Relaxed structures from a DFT study of the aqueous equilibrium [Cu(H2O)6]²⁺ + P2O7⁴⁻ ⇌ [Cu(P2O7)(H2O)3]²⁻ + 3 H2O; ligand, in any protonation state: pyrophosphate

They can include metastable forms and fragments. Learned potentials proposed many of the starting structures.

A dissolved species (1 Cu, 8 H, 11 O and 2 P atoms, charge -2, doublet), relaxed in B3LYP-D4 in a continuum of water:
22
pbc="F F F"
Cu 0.518 -0.118 -0.493
O -0.249 1.503 0.281
P -1.748 1.574 0.678
O -2.644 1.198 -0.491
O -2.084 2.866 1.371
O -1.939 0.398 1.81
P -1.069 -0.986 1.974
O -0.608 -1.34 0.534
O 0.117 -0.649 2.864
O -2.029 -2.006 2.524
O 1.779 1.054 -1.625
O 2.226 -0.181 1.305
O 1.408 -1.744 -1.387
O -1.148 -0.04 -2.316
H 1.527 1.985 -1.505
H 1.691 0.887 -2.579
H 2.508 0.734 1.449
H 1.494 -0.331 1.969
H 2.379 -1.719 -1.339
H 1.15 -2.548 -0.905
H -1.486 -0.94 -2.426
H -1.791 0.402 -1.692

A dissolved species (1 Cu, 8 H, 11 O and 2 P atoms, charge -2, doublet), relaxed in B3LYP-D4 in a continuum of water:
22
pbc="F F F"
Cu -0.033 -1.097 0.346
O -1.597 -0.055 -0.412
P -1.861 1.397 -0.017
O -1.332 1.591 1.464
O -3.268 1.872 -0.17
O -0.95 2.36 -0.919
P 0.598 2.228 -1.54
O 0.567 1.006 -2.457
O 1.508 2.04 -0.332
O 0.783 3.536 -2.265
O -0.526 -0.68 2.16
O 0.283 -3.191 0.728
O 1.937 -0.27 0.731
O 0.546 -1.368 -1.547
H 2.014 -0.119 1.685
H 0.004 -3.759 -0.009
H -1.315 -1.184 2.412
H 1.455 -1.703 -1.595
H -0.995 0.671 1.864
H -0.213 -3.512 1.498
H 0.575 -0.414 -1.946
H 1.817 0.653 0.322

A dissolved species (1 Cu, 6 H, 10 O and 2 P atoms, charge -2, doublet), relaxed in B3LYP-D4 in a continuum of water:
19
pbc="F F F"
Cu 0.573 -0.466 0.218
O -2.382 -0.79 -0.838
P -1.38 -0.417 -1.923
O 0.008 -1.032 -1.582
O -1.8 -0.683 -3.339
O -1.152 1.212 -1.833
P -0.271 2.097 -0.761
O 1.044 1.288 -0.565
O -1.051 2.121 0.549
O -0.044 3.422 -1.428
O 2.465 -1.528 0.581
O 0.377 0.488 2.056
O -0.756 -1.886 0.934
H 1.203 0.924 2.323
H -1.532 -1.592 0.363
H 3.227 -1.071 0.19
H -1.009 -1.696 1.851
H 2.685 -1.614 1.523
H -0.202 1.224 1.681

A dissolved species (1 Cu, 6 H, 10 O and 2 P atoms, charge -2, doublet), relaxed in B3LYP-D4 in a continuum of water:
19
pbc="F F F"
Cu -1.085 0.658 -0.174
O 2.004 -0.28 1.058
P 0.788 -0.991 1.65
O -0.481 -0.127 1.526
O 0.958 -1.62 2.995
O 0.512 -2.257 0.594
P 0.458 -2.049 -1.004
O -0.554 -0.951 -1.288
O 1.933 -1.512 -1.33
O 0.239 -3.351 -1.682
O -1.998 2.119 1.034
O -1.974 1.46 -1.645
O 0.998 1.834 -0.299
H 2.229 -0.93 -0.576
H -2.186 1.77 1.92
H -2.855 2.401 0.674
H -1.797 0.918 -2.427
H 1.31 1.777 -1.214
H 1.5 1.13 0.187

A dissolved species (1 Cu, 8 H, 11 O and 2 P atoms, charge -2, doublet), relaxed in B3LYP-D4 in a continuum of water:
22
pbc="F F F"
Cu 0.884 0.556 -0.682
O 0.799 -1.386 -0.732
P -0.52 -2.201 -0.8
O -0.3 -3.576 -1.368
O -1.6 -1.37 -1.49
O -0.985 -2.449 0.738
P -0.944 -1.525 2.111
O -1.751 -0.267 1.801
O 0.536 -1.222 2.376
O -1.567 -2.42 3.156
O 1.884 2.294 -1.201
O -0.731 1.661 0.42
O -0.212 0.614 -2.372
O 1.908 0.399 1.015
H 1.383 2.874 -1.798
H 2.124 2.851 -0.442
H -1.157 0.922 0.97
H -1.42 1.951 -0.196
H -0.884 -0.122 -2.152
H -0.719 1.438 -2.453
H 1.928 1.238 1.501
H 1.344 -0.26 1.598

A dissolved species (1 Cu, 6 H, 10 O and 2 P atoms, charge -2, doublet), relaxed in B3LYP-D4 in a continuum of water:
19
pbc="F F F"
Cu 0.454 -0.734 0.559
O -1.438 -0.16 0.686
P -1.807 1.317 0.408
O -0.9 2.253 1.198
O -3.28 1.583 0.514
O -1.445 1.552 -1.187
P -0.184 0.969 -2.036
O 0.973 0.796 -1.079
O -0.022 1.866 -3.218
O -0.664 -0.467 -2.517
O 1.009 0.673 1.926
O 0.011 -2.122 -0.718
O 2.32 -1.569 0.794
H 0.31 1.393 1.752
H 0.866 0.378 2.84
H -0.425 -1.21 -1.818
H -0.805 -2.551 -0.421
H 2.308 -2.53 0.649
H 2.721 -1.436 1.669

A dissolved species (1 Cu, 8 H, 11 O and 2 P atoms, charge -2, doublet), relaxed in B3LYP-D4 in a continuum of water:
22
pbc="F F F"
Cu -1.231 -0.204 -0.216
O 0.84 2.166 1.439
P 2.168 1.659 0.749
O 2.06 1.79 -0.752
O 3.345 2.302 1.413
O 2.269 0.075 1.109
P 1.275 -1.224 1.22
O -0.156 -0.658 1.367
O 1.405 -1.984 -0.1
O 1.732 -1.966 2.444
O -1.307 1.67 0.233
O -2.834 -0.006 -1.495
O 0.435 -0.002 -1.848
O -1.162 -2.192 -0.78
H 1.003 0.748 -1.517
H -0.2 -2.369 -0.565
H -2.019 1.814 0.874
H -3.404 0.747 -1.266
H -3.419 -0.781 -1.534
H -0.063 1.952 0.93
H 0.934 -0.783 -1.53
H -1.672 -2.754 -0.174

A dissolved species (1 Cu, 8 H, 11 O and 2 P atoms, charge -2, doublet), relaxed in B3LYP-D4 in a continuum of water:
22
pbc="F F F"
Cu -0.698 0.751 -0.549
O -0.404 -1.453 2.166
P 0.952 -1.99 1.692
O 1.582 -2.958 2.664
O 0.908 -2.486 0.249
O 1.987 -0.698 1.704
P 2.059 0.682 0.846
O 0.612 1.244 0.807
O 2.984 1.576 1.626
O 2.513 0.334 -0.57
O -1.928 0.093 0.877
O -2.323 1.364 -1.711
O 0.591 1.229 -2.021
O -0.693 -1.304 -1.391
H 0.691 2.19 -2.12
H -0.079 -1.808 -0.758
H -2.104 2.033 -2.38
H -2.167 0.809 1.487
H -3.055 1.743 -1.196
H -1.316 -0.549 1.425
H 1.455 0.905 -1.58
H -1.566 -1.706 -1.268

A dissolved species with 12 outer waters (1 Cu, 32 H, 23 O and 2 P atoms, charge -2, doublet), relaxed in B3LYP-D4 in a continuum of water:
58
pbc="F F F"
Cu 1.304 -0.231 -0.722
O 0.197 1.134 0.111
P -1.325 0.965 0.309
O -2.02 0.616 -0.997
O -1.926 2.134 1.048
O -1.476 -0.328 1.294
P -0.394 -1.536 1.501
O 0.309 -1.692 0.131
O 0.589 -1.108 2.571
O -1.225 -2.751 1.842
O 2.122 1.172 -1.906
O 2.759 -0.23 1.202
O 2.369 -1.588 -1.793
O -1.12 -1.039 -3.004
H 1.757 2.071 -1.702
H 1.755 0.964 -2.808
H 2.995 0.665 1.492
H 2.045 -0.536 1.822
H 3.172 -1.839 -1.248
H 1.862 -2.408 -1.901
H -0.952 -1.931 -2.621
H -1.424 -0.486 -2.244
O -4.121 -1.198 -0.919
H -3.722 -2.041 -0.614
H -3.376 -0.554 -0.925
O -0.416 4.457 0.765
H 0.043 4.271 -0.083
H -1 3.672 0.886
O -1.921 2.141 3.8
H -1.011 1.806 3.971
H -1.971 2.143 2.816
O -1.149 2.422 -2.95
H -1.516 1.8 -2.278
H -0.575 1.86 -3.51
O 1.596 2.704 1.835
H 1.058 3.51 1.702
H 1.157 2.073 1.214
O -0.636 -3.441 -1.699
H -1.496 -3.685 -1.297
H -0.231 -2.872 -0.998
O 0.704 1.202 4.003
H 1.067 1.809 3.317
H 0.617 0.344 3.522
O -1.261 -3.689 4.394
H -1.234 -3.326 3.473
H -0.778 -3.037 4.924
O 4.342 -2.038 -0.071
H 5.204 -1.669 -0.315
H 3.927 -1.369 0.526
O 0.886 3.63 -1.624
H 0.102 3.278 -2.127
H 1.265 4.32 -2.189
O 0.705 0.562 -4.095
H 0.092 -0.151 -3.757
H 0.977 0.298 -4.986
O -2.915 -3.597 -0.059
H -2.33 -3.325 0.7
H -3.457 -4.33 0.269

A dissolved species with 12 outer waters (1 Cu, 32 H, 23 O and 2 P atoms, charge -2, doublet), relaxed in B3LYP-D4 in a continuum of water:
58
pbc="F F F"
Cu 1.66 -0.239 -0.646
O 0.594 1.326 -0.033
P -0.886 1.199 0.396
O -1.737 0.612 -0.72
O -1.408 2.481 0.997
O -0.9 0.126 1.624
P -0.07 -1.273 1.741
O 0.536 -1.489 0.337
O 0.984 -1.065 2.803
O -1.099 -2.347 2.034
O 2.846 1.018 -1.674
O 3.159 -0.165 1.276
O 2.721 -1.846 -1.411
O -0.018 -0.419 -2.562
H 3.653 0.594 -2.007
H 2.339 1.335 -2.492
H 3.148 0.798 1.441
H 2.501 -0.521 1.916
H 2.908 -1.749 -2.359
H 2.229 -2.69 -1.324
H -0.261 -1.338 -2.822
H -0.735 -0.098 -1.963
O -1.102 2.785 3.728
H -0.269 2.284 3.881
H -1.242 2.699 2.757
O 1.328 1.627 -3.708
H 0.744 0.87 -3.454
H 0.794 2.434 -3.5
O -2.591 2.592 -2.417
H -2.29 1.815 -1.885
H -2.962 3.187 -1.727
O 1.328 1.405 3.952
H 1.752 1.889 3.211
H 1.17 0.504 3.578
O -0.223 3.786 -3.031
H -1.107 3.377 -2.83
H -0.388 4.396 -3.765
O -0.579 -4.958 1.308
H -1.445 -5.364 1.154
H -0.782 -4.029 1.581
O 2.363 2.524 1.604
H 1.668 2.232 0.96
H 2.625 3.418 1.344
O -0.666 -3.041 -3.155
H -0.213 -3.395 -3.935
H -0.197 -3.439 -2.377
O 0.674 -3.796 -0.925
H 0.322 -4.465 -0.299
H 0.519 -2.95 -0.428
O -1.54 -3.077 4.623
H -0.67 -3.06 5.049
H -1.363 -2.795 3.692
O -3.278 4.047 -0.135
H -4.136 3.808 0.245
H -2.619 3.462 0.325
O -2.897 -1.875 -0.173
H -2.366 -2.153 0.601
H -2.525 -0.993 -0.399
